Relaxed crystal structures

Sc5Bi4As (I4/mmm), relaxed in r2SCAN+rVV10:
{"group": "I4/mmm", "cell": {"a": 4.166, "c": 29.393}, "sites": [["Sc", "2a", 0, 0, 0], ["Sc", "4e", 0, 0, 0.2012], ["Sc", "4e", 0, 0, 0.4087], ["Bi", "4e", 0, 0, 0.0995], ["Bi", "4e", 0, 0, 0.3032], ["As", "2b", 0, 0, 0.5]]}

Sc5Se8 (C2/m), relaxed in PBEsol:
{"group": "C2/m", "cell": {"a": 12.563, "b": 7.57, "c": 8.982, "beta": 133.37}, "sites": [["Sc", "2a", 0, 0, 0], ["Sc", "4h", 0, 0.2603, 0.5], ["Sc", "4i", 0.2682, 0, 0.0072], ["Se", "4i", 0.0286, 0, 0.3235], ["Se", "4i", 0.4552, 0, 0.6638], ["Se", "8j", 0.2099, 0.2418, 0.1702]]}
